Relaxed crystal structures

Mg4CdS5 (R3m), relaxed in r2SCAN:
{"group": "R3m", "cell": {"a": 4.035, "c": 49.422}, "sites": [["Mg", "3a", 0, 0, 0], ["Mg", "3a", 0, 0, 0.1973], ["Mg", "3a", 0, 0, 0.399], ["Mg", "3a", 0, 0, 0.7981], ["Cd", "3a", 0, 0, 0.5978], ["S", "3a", 0, 0, 0.1477], ["S", "3a", 0, 0, 0.3494], ["S", "3a", 0, 0, 0.5464], ["S", "3a", 0, 0, 0.7485], ["S", "3a", 0, 0, 0.9505]]}

Mg4CdSe5 (R3m), relaxed in r2SCAN:
{"group": "R3m", "cell": {"a": 4.233, "c": 51.806}, "sites": [["Mg", "3a", 0, 0, 0], ["Mg", "3a", 0, 0, 0.1978], ["Mg", "3a", 0, 0, 0.3992], ["Mg", "3a", 0, 0, 0.7985], ["Cd", "3a", 0, 0, 0.5981], ["Se", "3a", 0, 0, 0.148], ["Se", "3a", 0, 0, 0.3494], ["Se", "3a", 0, 0, 0.5469], ["Se", "3a", 0, 0, 0.7487], ["Se", "3a", 0, 0, 0.9504]]}

Mg4HgSe5 (R3m), relaxed in r2SCAN:
{"group": "R3m", "cell": {"a": 4.244, "c": 51.798}, "sites": [["Mg", "3a", 0, 0, 0], ["Mg", "3a", 0, 0, 0.1974], ["Mg", "3a", 0, 0, 0.399], ["Mg", "3a", 0, 0, 0.7982], ["Hg", "3a", 0, 0, 0.5974], ["Se", "3a", 0, 0, 0.1476], ["Se", "3a", 0, 0, 0.3492], ["Se", "3a", 0, 0, 0.546], ["Se", "3a", 0, 0, 0.7484], ["Se", "3a", 0, 0, 0.9503]]}

Ca4CdS5 (R3m), relaxed in r2SCAN:
{"group": "R3m", "cell": {"a": 4.379, "c": 53.893}, "sites": [["Ca", "3a", 0, 0, 0], ["Ca", "3a", 0, 0, 0.2049], ["Ca", "3a", 0, 0, 0.4016], ["Ca", "3a", 0, 0, 0.8033], ["Cd", "3a", 0, 0, 0.602], ["S", "3a", 0, 0, 0.1544], ["S", "3a", 0, 0, 0.3511], ["S", "3a", 0, 0, 0.5549], ["S", "3a", 0, 0, 0.7527], ["S", "3a", 0, 0, 0.9493]]}

Mg4CdTe5 (R3m), relaxed in r2SCAN:
{"group": "R3m", "cell": {"a": 4.588, "c": 56.122}, "sites": [["Mg", "3a", 0, 0, 0], ["Mg", "3a", 0, 0, 0.199], ["Mg", "3a", 0, 0, 0.3996], ["Mg", "3a", 0, 0, 0.7993], ["Cd", "3a", 0, 0, 0.599], ["Te", "3a", 0, 0, 0.1491], ["Te", "3a", 0, 0, 0.3497], ["Te", "3a", 0, 0, 0.5485], ["Te", "3a", 0, 0, 0.7494], ["Te", "3a", 0, 0, 0.9501]]}
